Relaxed surfaces of Ho6ErS8 (Fm-3m)

Miller indices refer to the conventional cell with roughly a = 10.8 Å. A slab's termination, or an adsorbate's site, needn't be the most stable one. Unless it was free, the lattice is the bulk crystal's, which may come from another functional.

A (100) slab (2 Er, 12 Ho and 16 S atoms), relaxed in PBEsol with the first 15 atoms held:
30
Lattice="7.6411 0 0 0 7.6411 0 0 0 23.4524" pbc="T T F"
S 0 0 10.379
S 3.821 0 10.372
Ho 1.91 1.91 10.372
Ho 5.731 1.91 10.372
S 0 3.821 10.372
S 3.821 3.821 10.364
Ho 1.91 5.731 10.372
Ho 5.731 5.731 10.372
Ho 3.821 0 13.073
S 1.905 1.905 13.073
S 5.736 1.905 13.073
Ho 0 3.821 13.073
Er 3.821 3.821 13.073
S 1.905 5.736 13.073
S 5.736 5.736 13.073
S 1.876 1.876 7.603
S 5.765 1.876 7.603
S 1.876 5.765 7.603
S 5.765 5.765 7.603
Er 0 0 7.801
Ho 3.821 0 7.812
Ho 0 3.821 7.812
Ho 1.909 1.909 15.616
Ho 5.732 1.909 15.616
Ho 1.909 5.732 15.616
Ho 5.732 5.732 15.616
S 3.821 0 15.908
S 0 3.821 15.908
S 3.821 3.821 15.924
S 0 0 16.149
